Relaxed structures from a DFT study of a vacancy of N at the 180° domain wall on (10-10) in wurtzite AlN

They can include metastable forms and reference structures, such as a clean host or a free molecule. Learned potentials proposed many of the starting structures, and made any amorphous part.

The defect with the wall at one place (Al108N107, charge +1), relaxed in r2SCAN+rVV10:
215
Lattice="10.0516 0 0 0 9.1249 0 0.0001 1.5206 23.7574" pbc="T T T"
N 2.671 2.198 0.924
Al 4.58 2.198 0.93
N 7.697 2.198 0.923
Al 9.607 2.198 0.929
N 2.671 5.239 0.923
Al 4.58 5.239 0.93
N 7.698 5.239 0.922
Al 9.607 5.239 0.927
N 2.671 8.281 0.923
Al 4.58 8.281 0.93
N 7.697 8.281 0.923
Al 9.606 8.281 0.928
N 0.177 0.677 1.77
Al 2.054 0.677 1.764
N 5.203 0.677 1.771
Al 7.08 0.677 1.764
N 0.177 3.719 1.77
Al 2.054 3.719 1.764
N 5.203 3.719 1.771
Al 7.08 3.719 1.763
N 0.177 6.76 1.77
Al 2.054 6.76 1.764
N 5.203 6.76 1.771
Al 7.08 6.76 1.763
N 2.68 0.677 3.528
Al 4.57 0.677 3.533
N 7.706 0.677 3.527
Al 9.596 0.677 3.532
N 2.68 3.719 3.527
Al 4.57 3.719 3.532
N 7.706 3.719 3.527
Al 9.596 3.719 3.532
N 2.68 6.76 3.527
Al 4.57 6.76 3.532
N 7.706 6.76 3.526
Al 9.596 6.76 3.532
N 0.167 2.198 4.404
Al 2.057 2.198 4.396
N 5.193 2.198 4.403
Al 7.083 2.198 4.395
N 0.167 5.24 4.404
Al 2.057 5.24 4.396
N 5.193 5.239 4.404
Al 7.082 5.239 4.395
N 0.167 8.28 4.404
Al 2.057 8.28 4.396
N 5.193 8.281 4.404
Al 7.082 8.281 4.395
N 2.689 2.198 6.16
Al 4.566 2.198 6.164
N 7.715 2.198 6.159
Al 9.592 2.198 6.164
N 2.688 5.24 6.161
Al 4.566 5.24 6.164
N 7.715 5.239 6.159
Al 9.591 5.24 6.165
N 2.688 8.28 6.161
Al 4.566 8.28 6.164
N 7.715 8.281 6.159
Al 9.591 8.28 6.165
N 0.157 0.677 7.009
Al 2.066 0.677 6.998
N 5.183 0.677 7.006
Al 7.092 0.677 6.997
N 0.157 3.718 7.009
Al 2.067 3.719 6.998
N 5.183 3.718 7.006
Al 7.092 3.719 6.997
N 0.155 6.76 7.013
Al 2.065 6.76 7.001
N 5.184 6.76 7.007
Al 7.093 6.76 6.997
Al 5.279 0.676 8.85
Al 5.279 3.719 8.85
Al 0.254 0.677 8.852
N 2.161 0.676 8.856
N 7.188 0.676 8.854
Al 0.254 3.719 8.852
N 2.161 3.719 8.856
N 7.188 3.719 8.854
Al 0.253 6.76 8.857
N 2.16 6.76 8.859
Al 5.279 6.76 8.851
N 7.189 6.76 8.856
Al 2.784 2.198 9.681
N 4.66 2.198 9.703
Al 7.807 2.198 9.681
N 9.685 2.198 9.708
Al 2.782 5.239 9.686
N 4.659 5.239 9.704
Al 7.807 5.239 9.684
N 9.685 5.236 9.714
Al 2.782 8.281 9.686
N 4.659 8.281 9.704
Al 7.807 8.281 9.684
N 9.685 8.284 9.714
Al 0.282 2.198 11.449
N 2.164 2.198 11.457
Al 5.298 2.198 11.451
N 7.187 2.198 11.457
Al 0.275 5.24 11.46
N 2.16 5.237 11.463
Al 5.299 5.241 11.452
N 7.189 5.238 11.459
Al 0.275 8.28 11.46
N 2.16 8.283 11.463
Al 5.299 8.279 11.452
N 7.189 8.282 11.459
Al 2.788 3.717 12.32
N 4.678 3.718 12.335
Al 7.808 3.717 12.316
Al 2.786 6.76 12.327
N 4.677 6.76 12.334
Al 7.809 6.76 12.325
N 9.702 6.76 12.341
Al 2.788 9.803 12.32
N 4.678 9.802 12.335
Al 7.808 9.803 12.316
N 9.702 3.704 12.353
N 9.702 9.816 12.353
Al 0.292 3.732 14.082
N 2.163 3.71 14.095
Al 5.296 3.725 14.083
N 7.207 3.721 14.088
Al 0.28 6.76 14.086
N 2.165 6.76 14.092
Al 5.302 6.76 14.085
N 7.196 6.76 14.09
Al 0.292 9.788 14.082
N 2.163 9.81 14.095
Al 5.296 9.795 14.083
N 7.207 9.8 14.088
Al 2.807 2.198 14.965
N 4.697 2.198 14.966
Al 7.718 2.198 14.965
Al 2.793 5.244 14.97
N 4.682 5.238 14.965
Al 7.812 5.246 14.972
N 9.706 5.225 14.971
Al 2.793 8.276 14.97
N 4.682 8.282 14.965
Al 7.812 8.274 14.972
N 9.706 8.296 14.971
Al 0.294 2.198 16.74
N 2.164 2.198 16.709
Al 5.296 2.198 16.732
N 7.206 2.198 16.722
Al 0.284 5.245 16.729
N 2.168 5.24 16.72
Al 5.3 5.241 16.727
N 7.191 5.239 16.72
Al 0.284 8.275 16.729
N 2.168 8.281 16.72
Al 5.3 8.279 16.727
N 7.191 8.281 16.72
Al 2.792 3.725 17.605
N 4.68 3.717 17.596
Al 7.811 3.727 17.607
N 9.703 3.712 17.574
Al 2.791 6.76 17.607
N 4.678 6.76 17.598
Al 7.809 6.76 17.607
N 9.702 6.76 17.594
Al 2.792 9.796 17.605
N 4.68 9.803 17.596
Al 7.811 9.793 17.607
N 9.703 9.808 17.574
N 2.16 3.717 19.348
N 2.16 9.803 19.348
Al 0.271 3.716 19.361
Al 5.295 3.719 19.366
N 7.188 3.718 19.35
Al 0.27 6.76 19.362
N 2.16 6.76 19.353
Al 5.294 6.76 19.364
N 7.186 6.76 19.354
Al 0.271 9.804 19.361
Al 5.295 9.801 19.366
N 7.188 9.803 19.35
Al 2.786 2.198 20.233
N 4.673 2.198 20.23
Al 7.809 2.198 20.234
N 9.697 2.198 20.222
Al 2.784 5.239 20.233
N 4.671 5.239 20.229
Al 7.808 5.24 20.234
N 9.697 5.236 20.221
Al 2.784 8.281 20.233
N 4.671 8.282 20.229
Al 7.808 8.28 20.234
N 9.697 8.284 20.221
Al 0.268 2.198 21.999
N 2.145 2.198 21.982
Al 5.294 2.198 22.002
N 7.171 2.198 21.983
Al 0.268 5.238 21.998
N 2.144 5.238 21.982
Al 5.293 5.239 22.001
N 7.171 5.239 21.983
Al 0.268 8.282 21.998
N 2.144 8.282 21.982
Al 5.293 8.281 22.001
N 7.171 8.281 21.983
Al 2.766 3.718 22.835
N 4.674 3.718 22.832
Al 7.791 3.718 22.835
N 9.7 3.718 22.829
Al 2.765 6.76 22.834
N 4.674 6.76 22.832
Al 7.791 6.76 22.834
N 9.699 6.76 22.827
Al 2.766 9.802 22.835
N 4.674 9.802 22.832
Al 7.791 9.802 22.835
N 9.7 9.802 22.829

The defect with the wall at one place (Al108N107, charge +1), relaxed in r2SCAN+rVV10:
215
Lattice="10.0516 0 0 0 9.1249 0 0.0001 1.5206 23.7574" pbc="T T T"
N 2.691 2.197 0.931
Al 4.601 2.197 0.927
N 7.72 2.197 0.935
Al 9.627 2.197 0.933
N 2.691 5.238 0.93
Al 4.6 5.238 0.926
N 7.718 5.238 0.932
Al 9.626 5.238 0.928
N 2.691 8.281 0.93
Al 4.6 8.281 0.926
N 7.718 8.28 0.932
Al 9.626 8.28 0.928
N 0.195 0.673 1.789
Al 2.072 0.676 1.76
N 5.221 0.676 1.78
Al 7.098 0.676 1.762
N 0.194 3.721 1.789
Al 2.073 3.718 1.76
N 5.22 3.718 1.78
Al 7.098 3.718 1.762
N 0.195 6.759 1.784
Al 2.073 6.759 1.757
N 5.22 6.759 1.779
Al 7.096 6.759 1.757
N 2.69 0.675 3.535
Al 4.58 0.678 3.528
N 7.719 0.674 3.538
Al 9.604 0.677 3.535
N 2.69 3.719 3.535
Al 4.58 3.716 3.528
N 7.719 3.72 3.538
Al 9.604 3.717 3.535
N 2.692 6.759 3.532
Al 4.581 6.759 3.527
N 7.716 6.759 3.533
Al 9.598 6.759 3.524
N 0.178 2.197 4.417
Al 2.071 2.197 4.401
N 5.202 2.197 4.41
Al 7.093 2.197 4.402
Al 2.071 5.24 4.392
N 5.201 5.239 4.411
Al 7.092 5.24 4.396
N 0.177 5.253 4.429
N 0.178 8.266 4.428
Al 2.071 8.279 4.392
N 5.201 8.28 4.411
Al 7.092 8.279 4.396
N 2.683 2.197 6.166
Al 4.577 2.197 6.16
N 7.715 2.197 6.167
Al 9.599 2.197 6.162
N 2.672 5.237 6.163
Al 4.582 5.232 6.158
N 7.717 5.247 6.171
Al 9.588 5.225 6.158
N 2.672 8.282 6.163
Al 4.582 8.287 6.158
N 7.716 8.271 6.171
Al 9.588 8.294 6.158
N 0.174 0.662 7.047
Al 2.067 0.683 7.048
N 5.197 0.675 7.041
Al 7.086 0.681 7.046
N 0.174 3.732 7.047
Al 2.067 3.711 7.048
N 5.198 3.719 7.041
Al 7.086 3.713 7.046
Al 2.158 6.76 7.041
N 5.182 6.76 7.041
Al 7.072 6.759 7.041
N 2.688 0.676 8.796
Al 4.579 0.678 8.802
N 7.711 0.676 8.796
Al 9.596 0.682 8.805
N 2.688 3.718 8.796
Al 4.579 3.716 8.802
N 7.711 3.717 8.796
Al 9.596 3.712 8.805
N 2.673 6.759 8.797
Al 4.583 6.759 8.808
N 7.716 6.759 8.784
Al 9.586 6.759 8.816
N 0.176 5.245 9.65
N 0.176 8.274 9.65
N 0.177 2.197 9.67
Al 2.07 2.197 9.682
N 5.201 2.197 9.673
Al 7.088 2.197 9.683
Al 2.069 5.23 9.682
N 5.199 5.24 9.672
Al 7.087 5.233 9.68
Al 2.069 8.289 9.682
N 5.199 8.278 9.672
Al 7.087 8.286 9.68
N 2.693 2.197 11.429
Al 4.586 2.197 11.44
N 7.719 2.197 11.428
Al 9.61 2.197 11.438
N 2.691 5.239 11.426
Al 4.585 5.238 11.441
N 7.72 5.24 11.423
Al 9.608 5.241 11.437
N 2.691 8.28 11.426
Al 4.585 8.28 11.441
N 7.72 8.279 11.423
Al 9.608 8.278 11.437
N 0.183 3.721 12.297
Al 2.071 3.717 12.31
N 5.208 3.719 12.305
Al 7.096 3.718 12.309
N 0.182 6.759 12.298
Al 2.07 6.759 12.31
N 5.207 6.759 12.305
Al 7.094 6.759 12.309
N 0.183 9.798 12.297
Al 2.071 9.802 12.31
N 5.208 9.8 12.305
Al 7.095 9.801 12.309
N 2.709 3.718 14.059
Al 4.587 3.718 14.077
N 7.736 3.718 14.058
Al 9.612 3.719 14.073
N 2.709 6.759 14.058
Al 4.586 6.759 14.078
N 7.735 6.759 14.057
Al 9.612 6.759 14.074
N 2.709 9.8 14.059
Al 4.587 9.801 14.077
N 7.736 9.8 14.058
Al 9.612 9.8 14.073
N 0.181 2.197 14.903
Al 2.089 2.197 14.91
N 5.206 2.197 14.908
Al 7.115 2.197 14.91
N 0.18 5.239 14.905
Al 2.089 5.239 14.91
N 5.206 5.239 14.908
Al 7.114 5.239 14.91
N 0.18 8.28 14.905
Al 2.089 8.28 14.91
N 5.206 8.28 14.908
Al 7.114 8.28 14.91
Al 0.273 2.197 16.76
N 2.183 2.197 16.755
Al 5.3 2.197 16.763
N 7.21 2.197 16.756
Al 0.273 5.239 16.761
N 2.183 5.239 16.756
Al 5.3 5.239 16.763
N 7.209 5.239 16.756
Al 0.273 8.28 16.762
N 2.183 8.28 16.756
Al 5.3 8.28 16.763
N 7.209 8.28 16.757
Al 2.801 3.718 17.596
N 4.678 3.718 17.604
Al 7.827 3.718 17.597
N 9.704 3.718 17.603
Al 2.8 6.759 17.597
N 4.677 6.759 17.604
Al 7.827 6.759 17.597
N 9.703 6.759 17.604
Al 2.801 9.801 17.596
N 4.678 9.801 17.604
Al 7.827 9.801 17.597
N 9.704 9.801 17.603
Al 0.285 3.718 19.365
N 2.174 3.718 19.359
Al 5.311 3.718 19.365
N 7.2 3.718 19.36
Al 0.285 6.759 19.366
N 2.174 6.759 19.36
Al 5.31 6.759 19.366
N 7.2 6.759 19.361
Al 0.285 9.801 19.365
N 2.174 9.801 19.36
Al 5.311 9.801 19.365
N 7.2 9.801 19.36
Al 2.798 2.197 20.228
N 4.687 2.197 20.236
Al 7.824 2.197 20.229
N 9.713 2.197 20.237
Al 2.798 5.238 20.228
N 4.687 5.238 20.236
Al 7.824 5.238 20.229
N 9.713 5.238 20.237
Al 2.798 8.28 20.228
N 4.687 8.28 20.236
Al 7.824 8.28 20.228
N 9.713 8.28 20.237
Al 0.289 2.197 21.998
N 2.165 2.197 21.992
Al 5.314 2.197 21.997
N 7.192 2.198 21.994
Al 0.289 5.238 21.998
N 2.165 5.238 21.992
Al 5.314 5.238 21.997
N 7.192 5.238 21.994
Al 0.289 8.28 21.997
N 2.165 8.28 21.992
Al 5.314 8.28 21.997
N 7.191 8.28 21.993
Al 2.787 3.718 22.83
N 4.697 3.718 22.84
Al 7.815 3.718 22.834
N 9.725 3.718 22.846
Al 2.788 6.759 22.829
N 4.697 6.759 22.839
Al 7.813 6.759 22.831
N 9.724 6.759 22.842
Al 2.788 9.801 22.829
N 4.697 9.801 22.839
Al 7.813 9.801 22.831
N 9.724 9.801 22.842

The defect with the wall at one place (Al108N107, charge +1), relaxed in r2SCAN+rVV10:
215
Lattice="10.0516 0 0 0 9.1249 0 0.0001 1.5206 23.7574" pbc="T T T"
N 2.673 2.197 0.926
Al 4.582 2.197 0.928
N 7.699 2.197 0.925
Al 9.608 2.198 0.928
N 2.673 5.239 0.926
Al 4.582 5.239 0.928
N 7.699 5.239 0.925
Al 9.608 5.239 0.928
N 2.673 8.28 0.926
Al 4.582 8.28 0.928
N 7.699 8.28 0.926
Al 9.608 8.28 0.928
N 0.178 0.677 1.773
Al 2.055 0.677 1.762
N 5.204 0.677 1.773
Al 7.081 0.677 1.761
N 0.178 3.718 1.774
Al 2.055 3.719 1.762
N 5.204 3.718 1.773
Al 7.081 3.718 1.761
N 0.178 6.759 1.774
Al 2.055 6.759 1.762
N 5.204 6.76 1.773
Al 7.081 6.76 1.761
N 2.681 0.677 3.53
Al 4.57 0.677 3.53
N 7.707 0.677 3.529
Al 9.596 0.677 3.531
N 2.681 3.719 3.53
Al 4.57 3.719 3.53
N 7.707 3.719 3.529
Al 9.596 3.719 3.532
N 2.681 6.759 3.53
Al 4.57 6.76 3.53
N 7.707 6.76 3.529
Al 9.596 6.759 3.532
N 0.168 2.198 4.407
Al 2.057 2.198 4.393
N 5.194 2.198 4.405
Al 7.083 2.198 4.392
N 0.168 5.239 4.411
Al 2.057 5.239 4.395
N 5.193 5.239 4.406
Al 7.082 5.239 4.393
N 0.168 8.28 4.407
Al 2.057 8.28 4.393
N 5.193 8.281 4.405
Al 7.083 8.281 4.392
N 2.689 2.199 6.162
Al 4.566 2.199 6.162
N 7.715 2.197 6.16
Al 9.591 2.197 6.163
N 2.687 5.239 6.165
Al 4.565 5.239 6.164
N 7.715 5.239 6.161
Al 9.591 5.239 6.168
N 2.689 8.28 6.162
Al 4.566 8.28 6.162
N 7.715 8.281 6.16
Al 9.591 8.281 6.163
N 0.157 0.677 7.012
Al 2.069 0.677 6.993
N 5.182 0.677 7.008
Al 7.09 0.677 6.992
N 0.154 3.716 7.018
Al 2.065 3.718 7
N 5.184 3.718 7.009
Al 7.092 3.718 6.994
N 0.153 6.763 7.018
Al 2.065 6.761 7
N 5.184 6.76 7.009
Al 7.093 6.76 6.994
Al 0.264 0.677 8.848
Al 5.28 0.677 8.848
Al 5.282 3.72 8.85
Al 5.283 6.758 8.85
N 2.167 0.677 8.855
N 7.19 0.677 8.853
Al 0.256 3.719 8.859
N 2.161 3.717 8.862
N 7.194 3.717 8.855
Al 0.256 6.759 8.859
N 2.161 6.762 8.862
N 7.194 6.761 8.855
Al 2.788 2.197 9.681
N 4.664 2.198 9.705
Al 7.809 2.196 9.676
N 9.688 2.183 9.724
Al 2.786 5.239 9.688
N 4.663 5.239 9.704
Al 7.809 5.239 9.686
N 9.687 5.239 9.713
Al 2.788 8.282 9.681
N 4.664 8.281 9.705
Al 7.809 8.282 9.676
N 9.689 8.295 9.725
Al 0.291 2.208 11.455
N 2.161 2.188 11.462
Al 5.296 2.204 11.454
N 7.204 2.2 11.453
Al 0.279 5.239 11.458
N 2.162 5.239 11.459
Al 5.302 5.239 11.456
N 7.193 5.239 11.456
Al 0.291 8.27 11.456
N 2.161 8.29 11.462
Al 5.296 8.274 11.454
N 7.204 8.278 11.453
Al 2.789 3.723 12.336
N 4.679 3.717 12.331
Al 7.808 3.725 12.337
N 9.703 3.703 12.338
Al 2.789 6.755 12.336
N 4.679 6.761 12.331
Al 7.808 6.753 12.337
N 9.703 6.775 12.338
Al 2.804 9.802 12.331
N 4.695 9.802 12.332
Al 7.712 9.802 12.329
Al 0.283 3.724 14.096
N 2.167 3.718 14.087
Al 5.3 3.72 14.093
N 7.191 3.718 14.086
Al 0.283 6.753 14.097
N 2.167 6.759 14.087
Al 5.3 6.758 14.093
N 7.191 6.76 14.086
Al 0.295 9.801 14.11
N 2.165 9.801 14.076
Al 5.296 9.801 14.099
N 7.206 9.801 14.088
N 9.703 2.19 14.941
N 9.703 8.287 14.941
Al 2.792 2.204 14.972
N 4.68 2.196 14.963
Al 7.81 2.206 14.973
Al 2.79 5.239 14.974
N 4.678 5.239 14.964
Al 7.808 5.239 14.973
N 9.701 5.239 14.961
Al 2.792 8.274 14.972
N 4.68 8.282 14.963
Al 7.81 8.272 14.973
Al 0.274 2.195 16.727
N 2.161 2.196 16.714
Al 5.297 2.197 16.731
N 7.19 2.196 16.717
Al 0.272 5.239 16.727
N 2.161 5.239 16.719
Al 5.296 5.239 16.73
N 7.187 5.239 16.72
Al 0.273 8.282 16.727
N 2.161 8.282 16.714
Al 5.297 8.28 16.731
N 7.19 8.281 16.717
Al 2.783 3.718 17.605
N 4.673 3.717 17.596
Al 7.807 3.718 17.606
N 9.698 3.715 17.588
Al 2.783 6.76 17.605
N 4.673 6.76 17.596
Al 7.807 6.759 17.605
N 9.698 6.763 17.588
Al 2.784 9.801 17.605
N 4.674 9.801 17.596
Al 7.808 9.801 17.605
N 9.699 9.801 17.589
Al 0.265 3.717 19.359
N 2.156 3.717 19.352
Al 5.29 3.718 19.363
N 7.183 3.717 19.354
Al 0.265 6.761 19.359
N 2.156 6.76 19.352
Al 5.29 6.76 19.363
N 7.183 6.76 19.353
Al 0.265 9.801 19.36
N 2.157 9.801 19.352
Al 5.29 9.801 19.363
N 7.183 9.801 19.353
Al 2.781 2.197 20.232
N 4.669 2.197 20.231
Al 7.807 2.197 20.233
N 9.695 2.197 20.228
Al 2.781 5.239 20.231
N 4.668 5.239 20.231
Al 7.806 5.239 20.232
N 9.694 5.239 20.226
Al 2.781 8.28 20.232
N 4.669 8.28 20.231
Al 7.807 8.28 20.232
N 9.695 8.281 20.228
Al 0.268 2.197 21.998
N 2.145 2.197 21.986
Al 5.293 2.197 21.999
N 7.171 2.197 21.986
Al 0.267 5.239 21.996
N 2.144 5.239 21.985
Al 5.293 5.239 21.999
N 7.171 5.239 21.986
Al 0.268 8.28 21.998
N 2.145 8.28 21.986
Al 5.293 8.28 21.999
N 7.171 8.28 21.986
Al 2.766 3.718 22.833
N 4.675 3.718 22.834
Al 7.792 3.718 22.833
N 9.701 3.718 22.833
Al 2.766 6.76 22.833
N 4.675 6.76 22.834
Al 7.792 6.76 22.833
N 9.701 6.759 22.833
Al 2.767 9.801 22.834
N 4.675 9.801 22.834
Al 7.793 9.801 22.833
N 9.701 9.801 22.833

The defect with the wall at one place (Al108N107, charge +1), relaxed in r2SCAN+rVV10:
215
Lattice="10.0516 0 0 0 9.1249 0 0.0001 1.5206 23.7574" pbc="T T T"
N 2.675 2.198 0.926
Al 4.584 2.198 0.928
N 7.702 2.198 0.925
Al 9.611 2.198 0.928
N 2.676 5.239 0.926
Al 4.584 5.239 0.928
N 7.702 5.239 0.924
Al 9.611 5.239 0.927
N 2.675 8.281 0.927
Al 4.585 8.281 0.928
N 7.701 8.281 0.925
Al 9.611 8.28 0.928
N 0.181 0.677 1.773
Al 2.058 0.677 1.764
N 5.207 0.677 1.773
Al 7.084 0.677 1.762
N 0.181 3.719 1.774
Al 2.058 3.719 1.764
N 5.207 3.718 1.774
Al 7.084 3.719 1.762
N 0.181 6.76 1.774
Al 2.058 6.76 1.764
N 5.207 6.76 1.774
Al 7.084 6.76 1.762
N 2.684 0.677 3.53
Al 4.572 0.677 3.529
N 7.71 0.677 3.528
Al 9.598 0.677 3.53
N 2.684 3.719 3.531
Al 4.572 3.719 3.53
N 7.71 3.719 3.528
Al 9.598 3.719 3.531
N 2.684 6.759 3.531
Al 4.572 6.76 3.53
N 7.71 6.759 3.528
Al 9.598 6.759 3.531
N 0.172 2.198 4.407
Al 2.063 2.198 4.4
N 5.197 2.198 4.406
Al 7.089 2.198 4.396
N 0.172 5.239 4.411
Al 2.063 5.239 4.402
N 5.197 5.239 4.407
Al 7.089 5.239 4.397
N 0.172 8.28 4.407
Al 2.063 8.281 4.4
N 5.197 8.281 4.406
Al 7.089 8.28 4.396
N 2.683 2.198 6.167
Al 4.574 2.198 6.158
N 7.709 2.198 6.162
Al 9.6 2.198 6.158
N 2.682 5.239 6.17
Al 4.574 5.239 6.159
N 7.71 5.239 6.163
Al 9.602 5.239 6.163
N 2.683 8.28 6.167
Al 4.574 8.28 6.157
N 7.709 8.28 6.161
Al 9.6 8.28 6.158
N 0.171 0.677 7.043
Al 2.059 0.677 7.028
N 5.192 0.677 7.042
Al 7.079 0.677 7.018
N 0.169 3.715 7.05
Al 2.057 3.717 7.032
N 5.193 3.718 7.043
Al 7.081 3.719 7.023
N 0.169 6.763 7.05
Al 2.057 6.761 7.032
N 5.193 6.761 7.043
Al 7.081 6.759 7.023
N 2.689 0.677 8.802
Al 4.57 0.677 8.797
N 7.713 0.677 8.784
Al 9.584 0.677 8.786
N 2.686 3.713 8.804
Al 4.566 3.718 8.797
N 7.715 3.72 8.791
Al 9.588 3.721 8.801
N 2.686 6.765 8.804
Al 4.566 6.76 8.797
N 7.715 6.758 8.791
Al 9.588 6.758 8.801
Al 2.062 2.193 9.636
N 5.191 2.198 9.646
Al 7.096 2.198 9.614
Al 2.068 5.239 9.636
N 5.181 5.239 9.642
Al 7.089 5.239 9.627
Al 2.062 8.285 9.636
N 5.191 8.28 9.646
Al 7.095 8.28 9.613
N 0.144 2.186 9.659
N 0.156 5.239 9.65
N 0.144 8.292 9.659
Al 0.246 2.193 11.494
N 2.142 2.185 11.503
Al 5.287 2.201 11.484
N 7.224 2.196 11.475
Al 0.258 5.239 11.49
N 2.162 5.239 11.494
Al 5.279 5.239 11.485
N 7.192 5.239 11.484
Al 0.246 8.285 11.494
N 2.142 8.293 11.503
Al 5.287 8.277 11.484
N 7.224 8.281 11.475
Al 2.783 3.719 12.33
N 4.663 3.713 12.332
Al 7.808 3.727 12.329
N 9.685 3.705 12.344
Al 2.783 6.759 12.33
N 4.663 6.765 12.332
Al 7.808 6.751 12.329
N 9.685 6.773 12.344
Al 2.8 9.801 12.327
N 4.678 9.801 12.332
Al 7.75 9.801 12.318
Al 0.284 3.725 14.101
N 2.165 3.718 14.09
Al 5.298 3.72 14.096
N 7.186 3.718 14.084
Al 0.284 6.753 14.101
N 2.165 6.76 14.09
Al 5.298 6.758 14.096
N 7.186 6.76 14.084
Al 0.309 9.801 14.141
N 2.168 9.801 14.083
Al 5.301 9.801 14.098
N 7.213 9.801 14.078
N 9.702 2.192 14.944
N 9.702 8.286 14.944
Al 2.793 2.205 14.973
N 4.682 2.194 14.962
Al 7.807 2.206 14.969
Al 2.787 5.239 14.972
N 4.676 5.239 14.963
Al 7.804 5.239 14.969
N 9.699 5.239 14.962
Al 2.793 8.273 14.973
N 4.682 8.284 14.962
Al 7.806 8.272 14.969
Al 0.275 2.197 16.731
N 2.162 2.196 16.716
Al 5.299 2.197 16.73
N 7.19 2.196 16.715
Al 0.272 5.239 16.728
N 2.161 5.239 16.72
Al 5.296 5.239 16.729
N 7.187 5.239 16.718
Al 0.275 8.28 16.731
N 2.162 8.282 16.716
Al 5.299 8.28 16.731
N 7.191 8.282 16.715
Al 2.783 3.719 17.605
N 4.673 3.717 17.595
Al 7.806 3.719 17.604
N 9.698 3.716 17.59
Al 2.783 6.759 17.605
N 4.673 6.76 17.595
Al 7.806 6.759 17.604
N 9.698 6.762 17.59
Al 2.785 9.801 17.605
N 4.675 9.801 17.596
Al 7.809 9.801 17.604
N 9.7 9.801 17.59
Al 0.266 3.717 19.36
N 2.157 3.717 19.353
Al 5.292 3.718 19.362
N 7.184 3.717 19.352
Al 0.266 6.76 19.36
N 2.157 6.76 19.353
Al 5.292 6.76 19.362
N 7.184 6.76 19.352
Al 0.267 9.801 19.361
N 2.158 9.801 19.352
Al 5.292 9.801 19.363
N 7.185 9.801 19.352
Al 2.783 2.197 20.233
N 4.671 2.197 20.231
Al 7.808 2.197 20.232
N 9.696 2.197 20.228
Al 2.782 5.239 20.232
N 4.67 5.239 20.23
Al 7.808 5.239 20.231
N 9.696 5.239 20.227
Al 2.783 8.28 20.233
N 4.671 8.281 20.231
Al 7.808 8.281 20.232
N 9.696 8.281 20.228
Al 0.27 2.197 21.998
N 2.147 2.197 21.986
Al 5.295 2.197 21.999
N 7.173 2.197 21.985
Al 0.27 5.239 21.997
N 2.147 5.239 21.985
Al 5.295 5.239 21.999
N 7.173 5.239 21.985
Al 0.27 8.281 21.998
N 2.147 8.281 21.986
Al 5.295 8.28 21.999
N 7.173 8.281 21.985
Al 2.768 3.718 22.834
N 4.677 3.718 22.834
Al 7.795 3.718 22.833
N 9.704 3.718 22.833
Al 2.768 6.76 22.834
N 4.678 6.76 22.834
Al 7.795 6.76 22.832
N 9.703 6.76 22.832
Al 2.769 9.801 22.834
N 4.677 9.801 22.834
Al 7.795 9.801 22.833
N 9.704 9.801 22.833
